Relaxed structures: Cu(111) on Ti2N(110) (anti-rutile structure)

The metal film is strained to fit the substrate, and the learned potential PET-MAD placed it. DFT then relaxed the substrate's upper half and the film's two nearest planes, with the rest of the film rigid.

The substrate's slab alone (18 N and 36 Ti atoms), relaxed in r2SCAN+rVV10:
54
Lattice="-6.9649 0 0 0 -9.0557 0 0 0 28.508" pbc="T T F"
Ti -3.482 -6.04 5.5
Ti -3.482 -3.021 5.5
Ti -3.482 -0.003 5.5
N -0.001 -6.039 6.722
N -0.001 -3.021 6.722
N -0.001 -0.002 6.722
Ti -5.59 -7.549 6.793
N -3.484 -7.549 6.791
Ti -1.378 -7.548 6.791
Ti -5.59 -4.53 6.793
N -3.484 -4.53 6.791
Ti -1.378 -4.529 6.791
Ti -5.59 -1.511 6.793
N -3.484 -1.511 6.791
Ti -1.378 -1.511 6.791
Ti -3.483 -6.038 8.202
Ti -3.483 -3.02 8.202
Ti -3.483 -0.001 8.202
Ti -0.001 -6.037 8.864
Ti -0.001 -3.019 8.864
Ti -0.001 0 8.864
Ti -4.898 -7.546 10.272
Ti -2.067 -7.546 10.272
N 0 -7.546 10.272
N -3.482 -6.037 10.272
Ti -4.898 -4.528 10.272
Ti -2.067 -4.528 10.272
N 0 -4.528 10.272
N -3.482 -3.019 10.272
Ti -4.898 -1.509 10.272
Ti -2.067 -1.509 10.272
N 0 -1.509 10.272
N -3.482 0 10.272
Ti 0 -6.037 11.679
Ti 0 -3.019 11.679
Ti 0 0 11.679
Ti -3.483 -6.038 12.34
Ti -3.483 -3.02 12.34
Ti -3.483 -0.001 12.34
N -3.482 -7.548 13.75
N -3.482 -4.53 13.75
N -3.482 -1.511 13.75
Ti -5.588 -7.548 13.752
Ti -1.377 -7.548 13.752
N 0 -6.039 13.821
Ti -5.588 -4.53 13.752
Ti -1.377 -4.529 13.752
N 0 -3.02 13.821
Ti -5.588 -1.511 13.752
Ti -1.377 -1.511 13.752
N 0 -0.002 13.821
Ti -3.483 -6.04 15.042
Ti -3.483 -3.021 15.042
Ti -3.483 -0.002 15.042

The strained film alone (44 Cu atoms), relaxed in r2SCAN+rVV10:
44
Lattice="-6.9649 0 0 0 -9.0557 0 0 0 28.508" pbc="T T F"
Cu -2.732 -8.637 17.282
Cu -0.2 -7.814 17.282
Cu -4.632 -6.99 17.282
Cu -2.099 -6.167 17.282
Cu -6.531 -5.344 17.282
Cu -3.999 -4.521 17.282
Cu -1.466 -3.698 17.282
Cu -5.898 -2.874 17.282
Cu -3.365 -2.051 17.282
Cu -0.833 -1.228 17.282
Cu -5.265 -0.405 17.282
Cu -4.198 -8.453 19.288
Cu -1.665 -7.63 19.288
Cu -6.097 -6.807 19.288
Cu -3.565 -5.983 19.288
Cu -1.032 -5.16 19.288
Cu -5.464 -4.337 19.288
Cu -2.931 -3.514 19.288
Cu -0.399 -2.69 19.288
Cu -4.831 -1.867 19.288
Cu -2.298 -1.044 19.288
Cu -6.73 -0.221 19.288
Cu -5.664 -8.266 21.308
Cu -3.132 -7.442 21.308
Cu -0.599 -6.619 21.308
Cu -5.031 -5.796 21.308
Cu -2.499 -4.973 21.308
Cu -6.931 -4.149 21.308
Cu -4.398 -3.326 21.308
Cu -1.865 -2.503 21.308
Cu -6.298 -1.68 21.308
Cu -3.765 -0.856 21.308
Cu -1.232 -0.033 21.308
Cu -2.71 -8.815 23.364
Cu -0.177 -7.991 23.364
Cu -4.609 -7.168 23.364
Cu -2.076 -6.345 23.364
Cu -6.509 -5.521 23.364
Cu -3.976 -4.698 23.364
Cu -1.443 -3.875 23.364
Cu -5.875 -3.052 23.364
Cu -3.343 -2.228 23.364
Cu -0.81 -1.405 23.364
Cu -5.242 -0.582 23.364
